Relaxed structures from a DFT study of SiHMe3 adsorbed on bare bixbyite In2O3(111)

They can include metastable forms and reference structures, such as a clean host or a free molecule. Learned potentials proposed many of the starting structures, and made any amorphous part.

A slab (C3H10In48O72Si), relaxed in r2SCAN+rVV10 with the first 40 atoms held:
134
Lattice="14.3236 0 0 -7.1618 12.4046 0 0 0 29" pbc="T T F"
O -0.072 6.263 5
O 1.769 9.211 5
O -1.705 9.331 5
O 3.417 6.011 5.369
O -3.668 6.436 5.37
O 0.243 12.359 5.369
O 10.505 0.03 5.508
O 8.788 2.981 5.468
O 1.933 3.287 5.507
O 5.347 3.3 5.468
O 7.343 6.12 5.468
O 9.039 9.083 5.508
In -0.003 8.268 5.784
In 6.966 1.944 5.857
In 9.152 5.06 5.857
In 5.36 5.396 5.857
In -1.804 5.543 5.966
In 3.259 8.071 5.965
In -1.462 11.191 5.966
In 10.611 2.016 6.104
In 3.6 2.203 6.105
In 1.517 5.307 6.093
In 7.268 8.181 6.105
In -3.327 8.433 6.094
In 1.802 11.065 6.093
In 0.326 2.225 6.333
In -5.4 11.005 6.333
In 5.066 11.575 6.333
O 1.904 0.682 6.372
O 12.775 1.308 6.37
O 6.798 10.41 6.373
O 5.116 0.781 6.595
O 11.085 4.04 6.595
O 5.277 7.579 6.595
O -0.346 4.232 6.854
O 3.665 9.989 6.854
O -3.326 10.585 6.854
O 1.596 7.308 7.069
O -1.633 7.364 7.07
O 0.03 10.133 7.069
O 7.215 2.202 7.957
O 5.451 5.051 7.959
O 8.807 5.161 7.955
O 10.519 1.817 8.231
O 3.47 2.384 8.236
O 7.49 8.202 8.233
O 1.927 4.866 8.374
O -3.914 8.298 8.37
O 1.976 11.641 8.36
O 0.303 1.985 8.471
O -5.597 11.139 8.468
O 5.282 11.679 8.468
In 2.042 0.824 8.832
In 5.347 1.287 8.757
In 12.575 1.355 8.845
In 10.53 3.991 8.752
In 5.601 7.124 8.753
In 6.851 10.216 8.825
In -0.006 4.131 8.978
In 7.159 4.139 8.972
In -3.583 10.337 8.974
In 3.577 10.337 8.973
In 1.736 6.909 9.119
In -2.049 7.443 9.118
In 0.308 10.455 9.118
In 8.715 1.148 9.174
In 3.789 4.279 9.194
In 8.971 6.979 9.191
O -0.314 6.279 9.486
O 1.876 8.991 9.488
O -1.57 9.53 9.48
O -1.938 3.398 9.587
O 5.182 9.027 9.575
O -3.256 12.377 9.582
O 6.823 0.061 9.71
O 10.852 5.885 9.713
O 3.8 6.452 9.715
O 5.513 3.115 9.989
O 8.867 3.239 9.979
O 7.099 6.073 9.989
O 1.624 0.901 10.882
O 12.698 0.951 10.899
O 7.129 10.539 10.876
O 0.336 4.031 11.1
O -3.837 10.09 11.098
O 3.5 10.676 11.087
O 9.048 0.718 11.289
O 3.234 4.222 11.355
O 9.203 7.488 11.35
In -0.33 6.039 11.62
O 1.544 6.962 11.593
O -1.906 7.586 11.591
In 2.095 9.103 11.627
In -1.763 9.67 11.612
O 0.36 10.264 11.567
In 7.08 0.081 11.841
In 10.72 6.067 11.842
In 3.707 6.247 11.842
In 5.359 9.603 11.842
In -1.536 2.951 11.866
In -3.836 12.239 11.856
In 11.03 0.177 12.019
In 1.794 2.722 11.984
In 8.622 9.482 11.981
In 8.964 2.873 12.074
In 5.17 3.201 12.089
In 7.354 6.323 12.088
In 7.152 12.4 12.163
O -1.942 4.976 12.444
O 3.824 8.232 12.444
O -1.871 11.594 12.446
O 6.984 2.144 12.487
O 8.974 4.969 12.483
O 5.532 5.282 12.483
O 3.661 1.831 12.586
O 10.89 2.246 12.619
O 6.918 8.313 12.584
O 0.062 2 12.954
O -5.462 11.341 12.95
O 5.392 11.444 12.963
H 2.257 11.714 13.422
H 0.945 9.208 14.37
H 2.708 9.019 14.569
H -0.451 11.848 14.739
C 1.818 9.532 14.947
Si 2.003 11.392 14.882
H 7.609 0.917 15.112
C 0.398 12.247 15.303
H 4.386 11.583 15.429
H 10.716 0.701 15.736
C 3.468 12.02 15.829
H 1.656 9.198 15.976
H 0.167 12.112 16.364
H 3.391 11.776 16.891

A slab (C3H10In48O72Si), relaxed in r2SCAN+rVV10 with the first 40 atoms held:
134
Lattice="14.3236 0 0 -7.1618 12.4046 0 0 0 29" pbc="T T F"
O -0.072 6.263 5
O 1.769 9.211 5
O -1.705 9.331 5
O 3.417 6.011 5.369
O -3.668 6.436 5.37
O 0.243 12.359 5.369
O 10.505 0.03 5.508
O 8.788 2.981 5.468
O 1.933 3.287 5.507
O 5.347 3.3 5.468
O 7.343 6.12 5.468
O 9.039 9.083 5.508
In -0.003 8.268 5.784
In 6.966 1.944 5.857
In 9.152 5.06 5.857
In 5.36 5.396 5.857
In -1.804 5.543 5.966
In 3.259 8.071 5.965
In -1.462 11.191 5.966
In 10.611 2.016 6.104
In 3.6 2.203 6.105
In 1.517 5.307 6.093
In 7.268 8.181 6.105
In -3.327 8.433 6.094
In 1.802 11.065 6.093
In 0.326 2.225 6.333
In -5.4 11.005 6.333
In 5.066 11.575 6.333
O 1.904 0.682 6.372
O 12.775 1.308 6.37
O 6.798 10.41 6.373
O 5.116 0.781 6.595
O 11.085 4.04 6.595
O 5.277 7.579 6.595
O -0.346 4.232 6.854
O 3.665 9.989 6.854
O -3.326 10.585 6.854
O 1.596 7.308 7.069
O -1.633 7.364 7.07
O 0.03 10.133 7.069
O 7.219 2.196 7.959
O 5.446 5.046 7.955
O 8.805 5.147 7.957
O 10.519 1.813 8.235
O 3.47 2.386 8.233
O 7.485 8.201 8.231
O 1.928 4.866 8.37
O -3.913 8.296 8.36
O 1.979 11.641 8.374
O 0.308 1.988 8.468
O -5.598 11.14 8.468
O 5.286 11.676 8.471
In 2.046 0.825 8.825
In 5.349 1.289 8.754
In 12.583 1.357 8.832
In 10.53 3.987 8.757
In 5.597 7.123 8.752
In 6.857 10.214 8.844
In -0.004 4.133 8.974
In 7.155 4.131 8.971
In -3.583 10.335 8.973
In 3.582 10.334 8.978
In 1.735 6.909 9.117
In -2.051 7.444 9.118
In 0.305 10.454 9.119
In 8.719 1.142 9.194
In 3.789 4.28 9.191
In 8.967 6.973 9.174
O -0.311 6.28 9.48
O 1.876 8.993 9.486
O -1.568 9.534 9.488
O -1.934 3.397 9.582
O 5.183 9.027 9.587
O -3.251 12.379 9.575
O 6.831 0.065 9.714
O 10.855 5.879 9.71
O 3.796 6.455 9.713
O 5.51 3.111 9.989
O 8.865 3.217 9.989
O 7.081 6.059 9.979
O 1.627 0.905 10.876
O 12.726 0.957 10.883
O 7.146 10.521 10.898
O 0.337 4.037 11.098
O -3.839 10.098 11.087
O 3.497 10.68 11.1
O 9.173 7.476 11.289
O 9.045 0.69 11.354
O 3.232 4.226 11.35
In -0.336 6.043 11.613
O 1.54 6.962 11.591
O -1.912 7.584 11.568
In 2.092 9.099 11.62
In -1.774 9.667 11.627
O 0.356 10.261 11.593
In 7.055 0.087 11.842
In 10.709 6.091 11.841
In 3.704 6.251 11.842
In -3.839 12.245 11.842
In -1.525 2.963 11.856
In 5.369 9.599 11.865
In 11.064 0.193 11.984
In 1.796 2.726 11.981
In 8.65 9.464 12.018
In 8.962 2.877 12.089
In 5.166 3.208 12.088
In 7.349 6.327 12.074
In -7.157 12.399 12.163
O -1.948 4.987 12.445
O 3.819 8.236 12.444
O -1.884 11.601 12.444
O 6.978 2.15 12.483
O 8.97 4.976 12.487
O 5.528 5.288 12.483
O 3.661 1.835 12.584
O 10.902 2.256 12.586
O 6.929 8.309 12.618
O 0.066 2.004 12.95
O -5.45 11.353 12.963
O 5.394 11.458 12.954
H -4.114 8.505 13.418
H -1.293 8.64 14.383
H -2.026 10.255 14.579
H -2.866 6.097 14.736
Si -3.716 8.445 14.879
C -2.02 9.228 14.957
H 9.729 6.125 15.1
C -3.644 6.627 15.297
H -5.089 10.402 15.428
H 8.338 8.913 15.716
C -5.006 9.386 15.822
H -1.656 9.257 15.987
H -3.416 6.494 16.358
H -4.766 9.435 16.886

A slab (C3H10In48O72Si), relaxed in r2SCAN+rVV10 with the first 40 atoms held:
134
Lattice="14.3236 0 0 -7.1618 12.4046 0 0 0 29" pbc="T T F"
O -0.072 6.263 5
O 1.769 9.211 5
O -1.705 9.331 5
O 3.417 6.011 5.369
O -3.668 6.436 5.37
O 0.243 12.359 5.369
O 10.505 0.03 5.508
O 8.788 2.981 5.468
O 1.933 3.287 5.507
O 5.347 3.3 5.468
O 7.343 6.12 5.468
O 9.039 9.083 5.508
In -0.003 8.268 5.784
In 6.966 1.944 5.857
In 9.152 5.06 5.857
In 5.36 5.396 5.857
In -1.804 5.543 5.966
In 3.259 8.071 5.965
In -1.462 11.191 5.966
In 10.611 2.016 6.104
In 3.6 2.203 6.105
In 1.517 5.307 6.093
In 7.268 8.181 6.105
In -3.327 8.433 6.094
In 1.802 11.065 6.093
In 0.326 2.225 6.333
In -5.4 11.005 6.333
In 5.066 11.575 6.333
O 1.904 0.682 6.372
O 12.775 1.308 6.37
O 6.798 10.41 6.373
O 5.116 0.781 6.595
O 11.085 4.04 6.595
O 5.277 7.579 6.595
O -0.346 4.232 6.854
O 3.665 9.989 6.854
O -3.326 10.585 6.854
O 1.596 7.308 7.069
O -1.633 7.364 7.07
O 0.03 10.133 7.069
O 7.219 2.197 7.96
O 5.454 5.051 7.959
O 8.803 5.149 7.957
O 10.517 1.811 8.235
O 3.472 2.389 8.232
O 7.489 8.202 8.235
O 1.933 4.864 8.369
O -3.912 8.294 8.364
O 1.975 11.639 8.374
O 0.308 1.987 8.468
O -5.601 11.143 8.465
O 5.28 11.678 8.47
In 2.047 0.826 8.828
In 5.351 1.292 8.754
In 12.582 1.358 8.833
In 10.527 3.983 8.754
In 5.603 7.124 8.755
In 6.852 10.218 8.833
In -0.001 4.131 8.973
In 7.16 4.134 8.974
In -3.579 10.341 8.964
In 3.576 10.333 8.976
In 1.739 6.907 9.116
In -2.046 7.445 9.123
In 0.298 10.451 9.122
In 8.716 1.14 9.195
In 3.792 4.281 9.192
In 8.973 6.977 9.186
O -0.305 6.271 9.471
O 1.87 8.993 9.488
O -1.573 9.541 9.494
O -1.935 3.398 9.583
O 5.181 9.029 9.582
O -3.25 12.387 9.573
O 6.83 0.064 9.717
O 10.845 5.874 9.707
O 3.802 6.455 9.714
O 5.513 3.116 9.99
O 8.864 3.213 9.991
O 7.1 6.069 9.99
O 1.626 0.9 10.88
O 12.724 0.957 10.883
O 7.131 10.534 10.885
O 0.339 4.03 11.096
O -3.86 10.112 11.058
O 3.49 10.679 11.099
O 9.202 7.484 11.34
O 9.04 0.684 11.358
O 3.236 4.225 11.354
O -1.907 7.562 11.512
In -0.328 6.037 11.607
O 1.545 6.956 11.585
In 2.084 9.096 11.622
In -1.802 9.652 11.642
O 0.342 10.248 11.607
In 7.048 0.075 11.845
In 10.723 6.067 11.833
In 3.709 6.251 11.843
In -3.841 12.241 11.845
In -1.523 2.96 11.859
In 5.358 9.602 11.857
In 11.06 0.192 11.983
In 1.798 2.723 11.984
In 8.636 9.476 11.981
In 8.957 2.868 12.09
In 5.167 3.206 12.09
In 7.359 6.325 12.09
In 7.16 12.399 12.164
O 3.814 8.236 12.444
O -1.891 11.593 12.448
O 6.974 2.142 12.485
O -1.935 4.984 12.459
O 8.978 4.967 12.488
O 5.534 5.287 12.483
O 3.66 1.831 12.586
O 10.901 2.255 12.584
O 6.924 8.315 12.596
O 0.067 2.001 12.953
O -5.459 11.337 12.963
O 5.389 11.457 12.953
H -3.288 9.12 13.352
H 9.654 6.755 14.606
H -1.641 7.009 14.633
H 8.616 8.179 14.807
Si -3.299 8.841 14.839
H -0.83 8.567 14.89
C 9.557 7.717 15.123
C -1.689 7.954 15.181
H -4.37 10.981 15.332
H -2.616 11.129 15.434
C -3.462 10.484 15.683
H 9.463 7.491 16.189
H -1.581 7.726 16.244
H -3.51 10.377 16.769

A slab (C3H10In48O72Si), relaxed in r2SCAN+rVV10 with the first 40 atoms held:
134
Lattice="14.3236 0 0 -7.1618 12.4046 0 0 0 29" pbc="T T F"
O -0.072 6.263 5
O 1.769 9.211 5
O -1.705 9.331 5
O 3.417 6.011 5.369
O -3.668 6.436 5.37
O 0.243 12.359 5.369
O 10.505 0.03 5.508
O 8.788 2.981 5.468
O 1.933 3.287 5.507
O 5.347 3.3 5.468
O 7.343 6.12 5.468
O 9.039 9.083 5.508
In -0.003 8.268 5.784
In 6.966 1.944 5.857
In 9.152 5.06 5.857
In 5.36 5.396 5.857
In -1.804 5.543 5.966
In 3.259 8.071 5.965
In -1.462 11.191 5.966
In 10.611 2.016 6.104
In 3.6 2.203 6.105
In 1.517 5.307 6.093
In 7.268 8.181 6.105
In -3.327 8.433 6.094
In 1.802 11.065 6.093
In 0.326 2.225 6.333
In -5.4 11.005 6.333
In 5.066 11.575 6.333
O 1.904 0.682 6.372
O 12.775 1.308 6.37
O 6.798 10.41 6.373
O 5.116 0.781 6.595
O 11.085 4.04 6.595
O 5.277 7.579 6.595
O -0.346 4.232 6.854
O 3.665 9.989 6.854
O -3.326 10.585 6.854
O 1.596 7.308 7.069
O -1.633 7.364 7.07
O 0.03 10.133 7.069
O 7.216 2.198 7.958
O 5.453 5.053 7.959
O 8.806 5.159 7.955
O 10.519 1.817 8.232
O 3.474 2.383 8.236
O 7.487 8.204 8.236
O 1.931 4.864 8.371
O -3.919 8.294 8.366
O 1.975 11.641 8.363
O 0.309 1.987 8.469
O -5.6 11.14 8.469
O 5.279 11.681 8.469
In 2.047 0.825 8.831
In 5.354 1.282 8.764
In 12.58 1.362 8.828
In 10.528 3.991 8.753
In 5.601 7.126 8.755
In 6.848 10.219 8.83
In -0.002 4.133 8.975
In 7.16 4.137 8.971
In -3.587 10.334 8.971
In 3.575 10.336 8.972
In 1.739 6.905 9.116
In -2.052 7.442 9.116
In 0.304 10.455 9.124
In 8.714 1.146 9.182
In 3.793 4.277 9.193
In 8.969 6.979 9.191
O -0.313 6.28 9.482
O 1.886 8.987 9.474
O -1.579 9.53 9.47
O -1.935 3.402 9.581
O 5.178 9.03 9.582
O -3.253 12.374 9.579
O 6.833 0.066 9.736
O 10.848 5.884 9.714
O 3.803 6.451 9.717
O 5.515 3.116 9.987
O 8.867 3.237 9.982
O 7.099 6.072 9.989
O 1.633 0.903 10.882
O 12.726 0.961 10.879
O 7.12 10.544 10.883
O 0.343 4.034 11.097
O -3.845 10.088 11.092
O 3.491 10.679 11.097
O 9.071 0.719 11.297
O 3.24 4.222 11.355
O 9.199 7.487 11.354
O 0.353 10.235 11.528
In -0.331 6.042 11.614
O 1.546 6.953 11.586
O -1.911 7.584 11.581
In 2.091 9.091 11.61
In -1.77 9.668 11.604
In 10.72 6.066 11.842
In 3.711 6.248 11.845
In 7.099 0.065 11.883
In -1.519 2.961 11.857
In 5.351 9.608 11.855
In -3.829 12.238 11.855
In 11.055 0.2 11.964
In 1.804 2.724 11.984
In 8.617 9.483 11.981
In 8.966 2.873 12.078
In 5.177 3.2 12.087
In 7.355 6.324 12.089
In 0 0.001 12.162
O -1.937 4.98 12.445
O -1.874 11.584 12.444
O 6.987 2.15 12.487
O 8.976 4.97 12.488
O 5.534 5.285 12.486
O 3.812 8.235 12.452
O 3.669 1.83 12.589
O 10.909 2.257 12.601
O 6.912 8.316 12.583
O 0.07 2.004 12.953
O -5.461 11.342 12.95
O 5.38 11.469 12.956
H 1.104 11.945 13.59
H 9.871 1.727 14.844
H 3.726 11.166 14.776
H 2.579 9.849 15.048
H 8.149 2.059 15.141
Si 1.4 12.037 15.08
C 2.832 10.873 15.338
C 8.989 1.412 15.41
H -1.01 12.106 15.613
H -0.402 10.453 15.685
C -0.164 11.491 15.925
H 3.109 10.849 16.396
H 9.204 1.566 16.471
H -0.068 11.568 17.011

A slab (C3H10In48O72Si), relaxed in r2SCAN+rVV10 with the first 40 atoms held:
134
Lattice="14.3236 0 0 -7.1618 12.4046 0 0 0 29" pbc="T T F"
O -0.072 6.263 5
O 1.769 9.211 5
O -1.705 9.331 5
O 3.417 6.011 5.369
O -3.668 6.436 5.37
O 0.243 12.359 5.369
O 10.505 0.03 5.508
O 8.788 2.981 5.468
O 1.933 3.287 5.507
O 5.347 3.3 5.468
O 7.343 6.12 5.468
O 9.039 9.083 5.508
In -0.003 8.268 5.784
In 6.966 1.944 5.857
In 9.152 5.06 5.857
In 5.36 5.396 5.857
In -1.804 5.543 5.966
In 3.259 8.071 5.965
In -1.462 11.191 5.966
In 10.611 2.016 6.104
In 3.6 2.203 6.105
In 1.517 5.307 6.093
In 7.268 8.181 6.105
In -3.327 8.433 6.094
In 1.802 11.065 6.093
In 0.326 2.225 6.333
In -5.4 11.005 6.333
In 5.066 11.575 6.333
O 1.904 0.682 6.372
O 12.775 1.308 6.37
O 6.798 10.41 6.373
O 5.116 0.781 6.595
O 11.085 4.04 6.595
O 5.277 7.579 6.595
O -0.346 4.232 6.854
O 3.665 9.989 6.854
O -3.326 10.585 6.854
O 1.596 7.308 7.069
O -1.633 7.364 7.07
O 0.03 10.133 7.069
O 7.218 2.201 7.964
O 5.458 5.044 7.961
O 8.805 5.162 7.967
O 3.472 2.386 8.242
O 7.486 8.2 8.244
O 10.526 1.814 8.251
O 1.927 4.868 8.396
O -3.911 8.293 8.386
O 1.977 11.64 8.395
O 0.303 1.991 8.485
O -5.601 11.14 8.491
O 5.277 11.679 8.494
In 10.517 3.998 8.741
In 5.603 7.107 8.736
In 2.055 0.826 8.782
In 5.347 1.286 8.752
In 12.586 1.355 8.796
In 6.847 10.206 8.778
In 0.002 4.142 8.97
In 7.162 4.135 8.979
In -3.572 10.33 8.976
In 3.565 10.335 8.969
In 1.745 6.921 9.117
In -2.046 7.429 9.115
In 0.292 10.456 9.116
In 8.698 1.153 9.174
In 3.81 4.291 9.171
In 8.972 6.975 9.197
O -0.304 6.263 9.532
O 1.882 9.01 9.536
O -1.567 9.515 9.521
O -1.94 3.383 9.589
O 5.169 9.018 9.562
O -3.272 12.384 9.608
O 6.812 0.056 9.726
O 10.862 5.872 9.744
O 3.804 6.473 9.728
O 5.521 3.106 10.002
O 8.871 3.228 10.001
O 7.091 6.07 10.006
O 1.609 0.955 10.866
O 12.771 0.955 10.94
O 7.066 10.522 10.881
O -3.85 10.097 11.112
O 0.295 3.961 11.156
O 3.596 10.695 11.155
O 9.017 0.708 11.331
O 3.264 4.242 11.316
O 9.183 7.486 11.359
O 1.555 6.947 11.636
O -1.916 7.575 11.649
O 0.361 10.283 11.639
In -0.327 6.06 11.667
In 2.067 9.101 11.668
In 5.354 9.458 11.736
In -1.766 9.655 11.656
In -1.623 3.024 11.754
In -3.813 12.245 11.842
In 7.032 0.082 11.859
In 10.993 0.24 11.9
In 1.874 2.779 11.886
In 10.721 6.088 11.873
In 3.703 6.255 11.86
In 8.629 9.466 11.978
In -7.097 12.373 11.976
In 8.924 2.895 12.096
In 5.187 3.214 12.099
In 7.352 6.308 12.105
O 6.97 2.136 12.525
O -1.932 4.974 12.499
O 8.985 4.975 12.526
O 5.52 5.294 12.52
O 3.802 8.248 12.487
O -1.901 11.585 12.481
O 3.636 1.847 12.606
O 10.899 2.244 12.589
O 6.916 8.322 12.612
O -5.5 11.37 12.921
O 0.096 1.969 13.094
O 5.424 11.507 13.06
H 5.478 11.426 14.019
H 0.557 4.719 14.365
H 2.12 3.873 14.51
Si 0.196 2.282 14.737
H 12.236 3.226 14.94
C 1.093 3.924 14.894
H 2.191 0.9 15.151
H 12.232 1.508 15.307
C 12.802 2.432 15.435
H -6.421 12.363 15.431
C 1.183 0.948 15.57
H 1.175 4.231 15.941
H -1.485 2.656 16.505
H 1.264 1.138 16.643
